Relaxed crystal structures

TiVInC (P-3m1), relaxed in r2SCAN:
{"group": "P-3m1", "cell": {"a": 3.079, "c": 13.786}, "sites": [["Ti", "2d", "1/3", "2/3", 0.0818], ["V", "2d", "1/3", "2/3", 0.4267], ["In", "2d", "1/3", "2/3", 0.7421], ["C", "1a", 0, 0, 0], ["C", "1b", 0, 0, 0.5]]}
